Relaxed structures from a DFT study of the Si vacancy at the Si core of the Frank partial of vacancy type in SiC (P63mc)

They can include metastable forms and reference structures, such as a clean host or a free molecule. Learned potentials proposed many of the starting structures, and made any amorphous part.

The defect in the dipole's cell (C360Si359, charge -2), relaxed in r2SCAN:
719
Lattice="15.9459 -19.0004 0.0069 16.0182 19.0004 0.1043 0 0 12.3107" pbc="T T T"
Si 19.473 -8.434 0.045
C 14.198 -6.487 0.047
C 19.481 -6.551 0.065
Si 15.985 -5.926 0.062
Si 21.236 -5.863 0.068
C 16.036 -4.058 0.095
C 21.251 -4.007 0.083
C 10.712 -3.706 0.063
Si 17.804 -3.43 0.098
Si 12.554 -3.334 0.096
C 17.884 -1.561 0.132
Si 16.149 -0.93 0.146
Si 21.359 -0.849 0.135
C 8.989 2.862 0.117
C 19.484 3.423 0.134
Si 10.738 3.743 0.149
Si 16.042 4.053 0.142
C 10.689 5.602 0.113
Si 7.117 5.744 0.065
C 16.012 5.931 0.116
C 21.267 5.852 0.094
Si 12.461 6.372 0.114
Si 17.778 6.567 0.11
C 7.126 7.65 0.063
C 12.468 8.251 0.094
C 17.768 8.465 0.088
Si 10.661 8.679 0.085
Si 15.994 9.076 0.089
C 10.662 10.56 0.066
C 12.697 -1.509 0.176
Si 10.987 -0.87 0.228
C 16.133 0.933 0.176
C 21.229 0.898 0.175
Si 19.582 1.542 0.182
Si 14.402 1.55 0.196
C 14.297 3.41 0.154
Si 21.263 3.951 0.175
C 11.047 0.918 0.287
Si 9.228 1.022 0.394
Si 6.354 0.231 1.222
C 4.49 -0.357 1.348
C 7.999 -3.316 1.405
C 2.625 -2.901 1.449
Si 4.455 -2.306 1.42
Si 0.779 0.323 1.434
C 16.777 -16.754 1.476
C 18.615 -14.202 1.521
C 13.225 -14.04 1.508
Si 15.023 -13.49 1.517
Si 20.403 -13.52 1.547
C 15.039 -11.571 1.544
C 9.732 -11.099 1.522
Si 13.282 -10.823 1.538
C 7.945 -8.386 1.503
Si 11.513 -8.146 1.539
C 6.165 -5.673 1.478
Si 7.97 -5.224 1.463
C 25.084 0.529 1.462
Si 27.103 0.561 1.533
C 6.347 2.284 1.479
Si 2.658 2.876 1.472
C 20.4 -11.591 1.573
Si 18.606 -10.997 1.561
C 18.598 -9.099 1.578
C 13.266 -8.929 1.554
C 23.924 -8.752 1.6
Si 16.83 -8.455 1.574
Si 22.118 -8.306 1.593
C 16.846 -6.568 1.598
C 22.118 -6.442 1.605
C 11.521 -6.263 1.555
Si 18.613 -5.932 1.606
Si 13.342 -5.829 1.588
Si 23.864 -5.708 1.599
C 18.652 -4.064 1.631
C 13.402 -3.981 1.631
C 23.842 -3.892 1.596
Si 15.19 -3.414 1.639
Si 20.406 -3.392 1.629
Si 9.82 -3.01 1.605
Si 25.485 -2.958 1.593
C 29.102 -2.932 1.578
Si 24.181 -1.094 1.562
C 30.883 -0.306 1.554
C 27.34 2.524 1.583
Si 29.167 3.023 1.588
Si 8.039 3.305 1.63
Si 23.802 3.74 1.597
C 8.028 5.215 1.616
C 23.938 5.628 1.602
Si 25.738 5.992 1.609
Si 9.778 6.094 1.643
Si 20.426 6.493 1.642
C 9.797 7.978 1.626
Si 7.982 8.372 1.604
C 15.123 8.422 1.632
C 20.417 8.389 1.623
Si 23.991 8.715 1.613
Si 13.331 8.94 1.629
Si 18.659 9.072 1.624
C 13.318 10.84 1.609
C 18.641 10.977 1.607
Si 11.509 11.299 1.603
Si 22.202 11.412 1.604
Si 16.858 11.632 1.605
C 11.493 13.213 1.592
C 16.839 13.556 1.587
Si 13.211 14.09 1.587
Si 18.637 14.173 1.58
Si 14.962 16.755 1.565
C 15.285 -1.552 1.683
C 20.506 -1.544 1.664
Si 13.561 -0.914 1.712
Si 18.758 -0.923 1.672
C 13.574 0.927 1.745
C 18.717 0.933 1.719
Si 16.988 1.563 1.711
C 11.682 3.32 1.7
C 16.901 3.44 1.683
C 22.075 3.386 1.673
Si 13.417 3.988 1.688
Si 18.659 4.048 1.671
C 13.373 5.84 1.657
C 18.642 5.933 1.651
Si 15.131 6.534 1.652
C 9.953 -1.179 1.797
Si 11.836 1.506 1.8
C 8.766 -0.069 2.041
C 7.282 -0.559 2.608
Si 7.181 -2.51 2.899
Si 3.561 0.305 2.921
C 14.033 -16.691 3.016
Si 15.864 -16.099 3.02
Si 8.845 -7.85 3.041
C 8.833 -5.947 3.019
Si 5.312 -4.948 3.009
C 5.345 -3.002 2.969
C 1.713 -0.324 2.961
C 3.583 2.236 3.002
Si 5.402 2.907 3.026
C 15.91 -14.173 3.051
Si 17.708 -13.557 3.063
Si 12.373 -13.3 3.052
C 17.716 -11.638 3.093
C 12.382 -11.384 3.073
Si 15.94 -10.969 3.087
Si 21.264 -10.886 3.12
Si 10.634 -10.57 3.062
C 15.936 -9.074 3.106
C 21.252 -9 3.127
C 10.6 -8.674 3.072
Si 14.178 -8.364 3.099
Si 19.473 -8.434 3.123
Si 24.797 -8.041 3.14
C 14.198 -6.486 3.124
C 19.482 -6.549 3.143
C 24.798 -6.173 3.138
Si 15.986 -5.926 3.14
Si 21.237 -5.863 3.146
Si 10.662 -5.57 3.093
Si 26.516 -5.263 3.136
C 10.712 -3.706 3.141
Si 22.993 -3.318 3.14
C 26.487 -3.337 3.131
Si 28.146 -2.33 3.113
C 23.172 -1.439 3.13
C 28.037 -0.265 3.071
Si 29.943 0.357 3.088
Si 24.503 1.276 3.099
C 24.679 3.092 3.139
Si 26.523 3.324 3.134
C 5.381 4.869 3.079
C 26.595 5.246 3.149
Si 7.117 5.744 3.142
Si 23.067 6.312 3.139
C 7.126 7.65 3.141
C 10.662 10.56 3.143
C 21.304 10.847 3.145
C 15.973 10.982 3.148
Si 14.174 11.552 3.144
Si 19.539 11.584 3.142
C 14.144 13.494 3.128
C 19.527 13.508 3.122
Si 15.925 14.188 3.123
C 15.899 16.118 3.104
Si 17.723 16.75 3.09
C 16.036 -4.058 3.172
C 21.257 -4.005 3.162
Si 17.805 -3.43 3.174
Si 12.554 -3.334 3.174
C 17.884 -1.562 3.206
Si 16.149 -0.931 3.221
Si 21.401 -0.877 3.175
C 16.137 0.932 3.249
Si 19.632 1.573 3.221
C 8.989 2.862 3.194
C 14.299 3.41 3.231
C 19.501 3.433 3.217
Si 10.738 3.743 3.227
Si 21.285 3.944 3.169
Si 16.044 4.054 3.217
C 10.689 5.602 3.19
C 21.271 5.849 3.192
C 16.012 5.931 3.194
Si 12.461 6.373 3.192
Si 17.779 6.566 3.185
C 23.077 8.201 3.15
C 12.468 8.252 3.172
C 17.768 8.464 3.167
Si 10.66 8.68 3.163
Si 21.321 8.948 3.157
Si 15.994 9.076 3.166
C 12.696 -1.51 3.253
Si 10.986 -0.87 3.306
Si 14.405 1.55 3.271
C 11.046 0.918 3.364
C 21.333 0.902 3.435
Si 9.227 1.022 3.471
Si 6.353 0.231 4.3
C 4.489 -0.357 4.425
Si 7.97 -5.224 4.54
C 7.999 -3.316 4.483
C 2.625 -2.9 4.527
Si 4.454 -2.306 4.498
Si 0.781 0.324 4.51
Si 2.659 2.877 4.549
C 16.779 -16.753 4.553
C 18.615 -14.201 4.599
C 13.234 -14.033 4.586
Si 15.028 -13.486 4.595
Si 20.404 -13.52 4.625
C 15.042 -11.568 4.621
C 9.733 -11.093 4.6
Si 18.606 -10.996 4.638
Si 13.284 -10.821 4.615
C 13.266 -8.928 4.631
C 7.945 -8.384 4.581
Si 11.513 -8.145 4.616
C 11.521 -6.262 4.633
C 6.165 -5.672 4.556
C 30.887 -0.305 4.628
C 25.33 0.439 4.562
Si 27.212 0.53 4.621
C 6.347 2.284 4.556
Si 14.966 16.756 4.641
C 20.4 -11.591 4.65
C 18.598 -9.098 4.656
C 23.924 -8.752 4.678
Si 16.83 -8.455 4.652
Si 22.118 -8.307 4.671
C 16.846 -6.567 4.676
C 22.118 -6.442 4.683
Si 18.614 -5.932 4.684
Si 13.342 -5.829 4.665
Si 23.865 -5.712 4.679
C 18.653 -4.064 4.707
C 13.402 -3.981 4.708
C 23.846 -3.897 4.68
Si 15.19 -3.414 4.716
Si 20.406 -3.393 4.704
Si 9.819 -3.01 4.683
Si 25.494 -2.975 4.676
C 29.107 -2.932 4.654
C 20.51 -1.539 4.73
Si 24.235 -1.097 4.651
Si 18.758 -0.924 4.74
C 27.371 2.527 4.662
Si 29.183 3.03 4.667
Si 8.039 3.305 4.707
Si 23.871 3.809 4.686
Si 18.658 4.051 4.746
C 8.028 5.215 4.694
C 23.934 5.657 4.683
C 13.373 5.84 4.734
C 18.642 5.934 4.73
Si 25.749 6.005 4.69
Si 9.778 6.095 4.721
Si 15.13 6.534 4.728
Si 20.421 6.503 4.713
C 9.797 7.978 4.704
Si 7.982 8.372 4.682
C 15.123 8.423 4.709
C 20.416 8.396 4.703
Si 23.991 8.719 4.688
Si 13.331 8.94 4.707
Si 18.657 9.075 4.702
C 13.318 10.841 4.686
C 18.64 10.978 4.685
Si 11.509 11.299 4.68
Si 22.201 11.414 4.681
Si 16.858 11.633 4.683
C 11.493 13.214 4.669
C 16.839 13.557 4.665
Si 13.213 14.09 4.664
Si 18.637 14.173 4.657
C 15.284 -1.552 4.758
Si 13.56 -0.914 4.789
C 13.574 0.927 4.819
C 18.736 0.937 4.772
Si 16.993 1.563 4.776
C 11.682 3.32 4.777
C 16.903 3.44 4.759
C 22.101 3.366 4.768
Si 13.417 3.988 4.765
C 9.952 -1.179 4.875
Si 11.836 1.506 4.876
Si 22.221 1.517 4.91
C 8.766 -0.069 5.119
C 7.282 -0.559 5.685
C 5.344 -3.001 6.047
Si 7.18 -2.51 5.977
C 1.714 -0.324 6.039
Si 3.561 0.305 5.999
Si 24.491 1.273 6.02
C 14.043 -16.69 6.096
Si 15.869 -16.097 6.099
C 15.913 -14.171 6.129
Si 17.71 -13.556 6.142
Si 12.381 -13.293 6.129
Si 10.635 -10.567 6.141
C 10.601 -8.673 6.15
Si 8.846 -7.849 6.119
C 8.833 -5.947 6.097
Si 5.312 -4.947 6.087
C 3.583 2.237 6.08
Si 5.402 2.907 6.104
C 17.717 -11.637 6.17
C 12.386 -11.378 6.151
Si 15.941 -10.968 6.165
Si 21.264 -10.887 6.197
C 15.936 -9.073 6.184
C 21.252 -9.001 6.204
Si 14.178 -8.364 6.177
Si 19.473 -8.434 6.2
Si 24.798 -8.042 6.219
C 14.198 -6.486 6.201
C 19.482 -6.548 6.22
C 24.8 -6.174 6.218
Si 15.986 -5.926 6.217
Si 21.237 -5.863 6.223
Si 10.663 -5.57 6.171
Si 26.519 -5.264 6.216
C 16.036 -4.057 6.249
C 21.256 -4.001 6.24
C 10.712 -3.706 6.218
Si 22.993 -3.313 6.218
C 26.496 -3.337 6.213
Si 28.16 -2.331 6.194
C 23.164 -1.424 6.205
C 28.087 -0.27 6.162
Si 29.963 0.355 6.176
C 24.714 3.105 6.203
Si 26.544 3.331 6.21
C 5.381 4.869 6.157
C 26.606 5.258 6.225
Si 7.117 5.744 6.22
Si 23.072 6.33 6.226
C 7.126 7.65 6.218
C 23.076 8.21 6.229
C 12.468 8.252 6.249
C 17.767 8.465 6.244
Si 10.661 8.68 6.24
Si 21.319 8.955 6.235
Si 15.993 9.077 6.244
C 10.663 10.56 6.221
C 21.304 10.851 6.223
C 15.973 10.983 6.225
Si 14.173 11.552 6.222
Si 19.538 11.586 6.22
C 14.145 13.495 6.206
C 19.527 13.509 6.2
Si 15.925 14.189 6.201
C 15.9 16.119 6.182
Si 17.723 16.751 6.168
Si 17.804 -3.43 6.25
Si 12.554 -3.334 6.251
C 17.885 -1.56 6.279
C 12.696 -1.509 6.33
Si 16.148 -0.931 6.296
Si 21.366 -0.9 6.281
C 16.14 0.933 6.318
Si 14.404 1.55 6.344
Si 19.564 1.55 6.335
C 8.989 2.862 6.272
C 14.298 3.41 6.307
C 19.498 3.425 6.296
Si 10.737 3.743 6.303
Si 21.258 3.987 6.287
Si 16.042 4.054 6.293
C 10.689 5.602 6.267
C 16.011 5.93 6.271
C 21.275 5.856 6.261
Si 12.461 6.373 6.269
Si 17.775 6.568 6.262
Si 10.986 -0.87 6.383
C 11.045 0.918 6.44
C 21.3 0.923 6.418
Si 9.227 1.022 6.548
Si 6.353 0.231 7.378
C 4.489 -0.356 7.504
C 16.781 -16.752 7.632
C 6.165 -5.671 7.633
Si 7.971 -5.223 7.618
C 8 -3.315 7.561
C 2.625 -2.9 7.605
Si 4.454 -2.305 7.576
Si 0.785 0.324 7.592
C 25.285 0.457 7.587
C 6.347 2.284 7.634
Si 2.66 2.877 7.628
C 18.616 -14.201 7.677
C 13.234 -14.034 7.664
Si 15.029 -13.486 7.673
Si 20.404 -13.52 7.703
C 15.043 -11.568 7.699
C 20.4 -11.591 7.728
C 9.731 -11.093 7.678
Si 18.607 -10.996 7.716
Si 13.285 -10.82 7.694
C 18.598 -9.098 7.733
C 13.266 -8.927 7.71
Si 16.83 -8.455 7.73
C 7.945 -8.382 7.659
Si 22.118 -8.307 7.748
Si 11.513 -8.145 7.695
C 11.521 -6.262 7.711
Si 13.342 -5.829 7.743
C 29.11 -2.934 7.736
Si 24.229 -1.093 7.722
C 30.897 -0.305 7.714
Si 27.192 0.532 7.679
C 27.372 2.525 7.738
Si 29.184 3.028 7.744
C 11.495 13.212 7.748
C 16.839 13.558 7.743
Si 13.214 14.089 7.744
Si 18.636 14.174 7.735
Si 14.969 16.756 7.722
C 23.924 -8.753 7.756
C 16.845 -6.567 7.753
C 22.118 -6.443 7.759
Si 18.613 -5.933 7.762
Si 23.865 -5.71 7.756
C 18.649 -4.064 7.785
C 13.402 -3.981 7.785
C 23.845 -3.894 7.756
Si 15.19 -3.414 7.793
Si 20.402 -3.398 7.786
Si 9.82 -3.01 7.761
Si 25.494 -2.971 7.754
C 15.284 -1.551 7.834
C 20.498 -1.544 7.815
Si 18.742 -0.931 7.826
Si 8.039 3.305 7.785
C 16.897 3.44 7.836
C 22.096 3.367 7.835
Si 23.879 3.8 7.751
Si 13.416 3.988 7.842
Si 18.649 4.053 7.83
C 8.028 5.215 7.771
C 23.934 5.653 7.756
C 13.372 5.84 7.811
C 18.64 5.934 7.805
Si 25.751 6.005 7.766
Si 9.778 6.094 7.798
Si 15.129 6.534 7.806
Si 20.417 6.506 7.795
C 9.797 7.978 7.782
Si 7.982 8.371 7.76
C 15.122 8.423 7.786
C 20.416 8.395 7.777
Si 23.991 8.723 7.769
Si 13.33 8.94 7.784
Si 18.655 9.075 7.779
C 13.318 10.841 7.764
C 18.64 10.979 7.762
Si 11.509 11.299 7.759
Si 22.202 11.416 7.759
Si 16.857 11.633 7.761
Si 13.56 -0.913 7.865
C 13.572 0.928 7.894
C 18.7 0.93 7.864
Si 16.97 1.562 7.861
C 11.681 3.32 7.854
C 9.954 -1.179 7.952
Si 11.835 1.506 7.952
Si 22.176 1.516 7.992
C 8.767 -0.069 8.197
C 7.283 -0.559 8.763
C 5.345 -3.001 9.125
Si 7.181 -2.51 9.055
C 1.714 -0.324 9.12
Si 3.561 0.305 9.078
Si 24.469 1.274 9.061
C 14.039 -16.69 9.174
Si 15.867 -16.098 9.177
C 15.912 -14.172 9.207
Si 17.709 -13.556 9.219
Si 12.377 -13.296 9.206
C 17.716 -11.638 9.248
C 12.384 -11.38 9.228
Si 15.941 -10.969 9.243
Si 10.634 -10.568 9.22
C 10.601 -8.674 9.228
Si 8.846 -7.849 9.199
C 8.834 -5.947 9.175
Si 10.663 -5.57 9.249
Si 5.312 -4.947 9.165
C 28.064 -0.269 9.234
C 3.583 2.237 9.158
Si 5.402 2.907 9.182
C 5.381 4.869 9.235
Si 17.723 16.751 9.248
Si 21.264 -10.887 9.275
C 15.936 -9.074 9.262
C 21.252 -9.001 9.282
Si 14.178 -8.364 9.256
Si 19.473 -8.434 9.278
Si 24.798 -8.042 9.296
C 14.197 -6.486 9.28
C 19.481 -6.55 9.298
C 24.8 -6.175 9.294
Si 15.985 -5.926 9.295
Si 21.237 -5.865 9.3
Si 26.518 -5.264 9.294
C 16.034 -4.058 9.327
C 21.255 -4.008 9.315
C 10.712 -3.705 9.296
Si 17.801 -3.432 9.331
Si 12.555 -3.334 9.329
Si 22.989 -3.312 9.295
C 26.493 -3.339 9.29
Si 28.153 -2.33 9.271
C 23.154 -1.421 9.278
Si 29.952 0.356 9.251
C 8.989 2.862 9.35
C 24.699 3.098 9.272
Si 26.535 3.325 9.284
C 26.601 5.252 9.301
C 10.689 5.602 9.345
Si 7.117 5.743 9.298
C 16.01 5.931 9.348
C 21.273 5.856 9.334
Si 23.07 6.327 9.305
Si 12.461 6.372 9.347
Si 17.774 6.568 9.342
C 7.126 7.65 9.296
C 23.075 8.208 9.306
C 12.468 8.251 9.327
C 17.767 8.466 9.321
Si 10.661 8.679 9.318
Si 21.319 8.955 9.313
Si 15.993 9.076 9.321
C 10.663 10.56 9.299
C 21.304 10.85 9.3
C 15.973 10.982 9.303
Si 14.173 11.552 9.3
Si 19.538 11.586 9.298
C 14.145 13.495 9.285
C 19.527 13.509 9.278
Si 15.925 14.189 9.28
C 15.9 16.119 9.263
C 17.878 -1.563 9.362
C 12.698 -1.509 9.408
Si 16.144 -0.93 9.376
Si 21.353 -0.9 9.371
C 16.122 0.933 9.399
Si 19.541 1.549 9.42
Si 14.395 1.55 9.423
C 14.294 3.41 9.385
C 19.489 3.425 9.37
Si 10.738 3.743 9.382
Si 21.25 3.986 9.375
Si 16.038 4.055 9.374
Si 10.987 -0.87 9.461
C 11.048 0.919 9.518
C 21.271 0.926 9.467
Si 9.228 1.022 9.626
Si 6.354 0.231 10.456
C 8 -3.315 10.638
C 4.49 -0.357 10.582
C 16.777 -16.753 10.711
C 13.23 -14.037 10.741
Si 15.025 -13.489 10.75
C 7.944 -8.386 10.737
C 6.165 -5.672 10.711
Si 7.971 -5.224 10.696
C 2.625 -2.901 10.683
Si 4.455 -2.306 10.654
Si 0.777 0.324 10.671
C 25.253 0.461 10.656
C 6.347 2.284 10.712
Si 2.658 2.876 10.706
C 18.615 -14.202 10.755
Si 20.403 -13.52 10.781
C 15.041 -11.57 10.776
C 20.4 -11.591 10.806
C 9.73 -11.097 10.755
Si 18.606 -10.997 10.794
Si 13.283 -10.822 10.772
C 18.598 -9.099 10.811
C 13.266 -8.929 10.788
C 23.924 -8.753 10.833
Si 16.829 -8.456 10.808
Si 22.118 -8.307 10.826
Si 11.513 -8.146 10.773
C 16.844 -6.569 10.831
C 22.117 -6.443 10.838
C 11.521 -6.262 10.788
Si 18.611 -5.935 10.84
Si 13.342 -5.829 10.821
Si 23.863 -5.71 10.833
C 23.842 -3.897 10.831
Si 9.82 -3.01 10.838
Si 25.488 -2.969 10.828
C 29.103 -2.931 10.815
Si 24.214 -1.095 10.798
C 30.879 -0.305 10.794
Si 27.163 0.532 10.752
C 27.36 2.522 10.815
Si 29.174 3.026 10.821
Si 23.857 3.794 10.827
C 8.028 5.214 10.849
C 23.928 5.649 10.831
Si 25.744 6 10.844
Si 7.982 8.371 10.837
Si 23.99 8.718 10.849
C 13.318 10.84 10.842
C 18.64 10.978 10.84
Si 11.509 11.299 10.836
Si 22.201 11.413 10.838
Si 16.858 11.633 10.839
C 11.493 13.213 10.826
C 16.839 13.557 10.821
Si 13.211 14.09 10.822
Si 18.637 14.173 10.813
Si 14.962 16.756 10.801
C 18.646 -4.069 10.863
C 13.402 -3.981 10.864
Si 15.19 -3.414 10.872
Si 20.398 -3.4 10.86
C 15.285 -1.551 10.916
C 20.492 -1.562 10.891
Si 13.561 -0.913 10.945
Si 18.749 -0.925 10.905
C 18.678 0.935 10.941
Si 16.964 1.563 10.938
Si 8.039 3.305 10.863
C 11.682 3.32 10.932
C 16.893 3.441 10.912
C 22.081 3.365 10.905
Si 13.416 3.988 10.921
Si 18.65 4.05 10.914
C 13.373 5.84 10.89
C 18.638 5.934 10.881
Si 9.779 6.094 10.876
Si 15.131 6.534 10.885
Si 20.418 6.503 10.877
C 9.797 7.977 10.859
C 15.123 8.422 10.864
C 20.415 8.396 10.852
Si 13.331 8.94 10.862
Si 18.657 9.075 10.856
C 9.954 -1.179 11.03
C 13.573 0.928 10.977
Si 11.836 1.506 11.032
Si 22.121 1.509 11.09
C 8.767 -0.069 11.274
C 7.283 -0.559 11.841
Si 7.181 -2.51 12.133
Si 24.379 1.292 12.103
Si 5.312 -4.948 12.243
C 5.345 -3.002 12.203
C 1.713 -0.325 12.196
Si 3.561 0.305 12.155
C 3.583 2.236 12.235
C 14.029 -16.692 12.253
Si 15.862 -16.1 12.255
C 15.909 -14.174 12.285
Si 17.707 -13.558 12.297
Si 12.37 -13.301 12.283
C 17.715 -11.639 12.326
C 12.382 -11.384 12.305
Si 15.94 -10.97 12.321
Si 10.633 -10.571 12.298
C 15.935 -9.075 12.34
C 10.6 -8.675 12.305
Si 14.178 -8.365 12.333
Si 8.845 -7.851 12.276
C 8.834 -5.948 12.253
Si 10.662 -5.57 12.327
C 23.148 -1.433 12.349
C 28.011 -0.267 12.322
Si 29.933 0.358 12.335
Si 5.402 2.906 12.26
C 24.679 3.094 12.341
C 5.381 4.869 12.312
C 15.899 16.118 12.339
Si 17.722 16.75 12.324
Si 21.264 -10.887 12.353
C 21.252 -9.001 12.36
Si 24.797 -8.042 12.373
C 24.798 -6.175 12.371
Si 26.515 -5.264 12.371
Si 22.983 -3.309 12.366
C 26.486 -3.341 12.366
Si 28.139 -2.331 12.351
Si 26.51 3.321 12.356
C 26.596 5.245 12.377
Si 23.066 6.31 12.39
C 23.077 8.199 12.385
Si 21.321 8.947 12.391
C 21.304 10.846 12.378
C 15.973 10.982 12.381
Si 14.173 11.552 12.378
Si 19.539 11.584 12.376
C 14.144 13.494 12.362
C 19.528 13.508 12.355
Si 15.925 14.188 12.357
